Relaxed point defects in CuPdHf4 (P4/mmm)

Each is one defect in a periodic cell, named by the atoms that it adds and removes. Nearby atoms may have rearranged, and its site needn't be the most stable one. Unless it was free, the lattice is the bulk crystal's, which may come from another functional.

One Cu vacancy (Cu8Hf36Pd9), relaxed in r2SCAN+rVV10:
53
Lattice="9.5782 0 0 0 9.5782 0 0 0 11.0017" pbc="T T T"
Cu 3.301 0 0
Cu 6.277 0 0
Cu 3.212 3.212 0
Cu 6.366 3.212 0
Cu 0 3.301 0
Cu 0 6.277 0
Cu 3.212 6.366 0
Cu 6.366 6.366 0
Hf 1.587 1.587 1.658
Hf 4.789 1.604 1.711
Hf 7.991 1.587 1.658
Hf 1.604 4.789 1.711
Hf 4.789 4.789 1.718
Hf 7.974 4.789 1.711
Hf 1.587 7.991 1.658
Hf 4.789 7.974 1.711
Hf 7.991 7.991 1.658
Hf 0 0 3.742
Hf 3.18 0 3.727
Hf 6.398 0 3.727
Hf 0 3.18 3.727
Hf 3.183 3.183 3.748
Hf 6.395 3.183 3.748
Hf 0 6.398 3.727
Hf 3.183 6.395 3.748
Hf 6.395 6.395 3.748
Pd 1.586 1.586 5.501
Pd 4.789 1.581 5.501
Pd 7.992 1.586 5.501
Pd 1.581 4.789 5.501
Pd 4.789 4.789 5.501
Pd 7.997 4.789 5.501
Pd 1.586 7.992 5.501
Pd 4.789 7.997 5.501
Pd 7.992 7.992 5.501
Hf 0 0 7.259
Hf 3.18 0 7.275
Hf 6.398 0 7.275
Hf 0 3.18 7.275
Hf 3.183 3.183 7.254
Hf 6.395 3.183 7.254
Hf 0 6.398 7.275
Hf 3.183 6.395 7.254
Hf 6.395 6.395 7.254
Hf 1.587 1.587 9.343
Hf 4.789 1.604 9.291
Hf 7.991 1.587 9.343
Hf 1.604 4.789 9.291
Hf 4.789 4.789 9.283
Hf 7.974 4.789 9.291
Hf 1.587 7.991 9.343
Hf 4.789 7.974 9.291
Hf 7.991 7.991 9.343
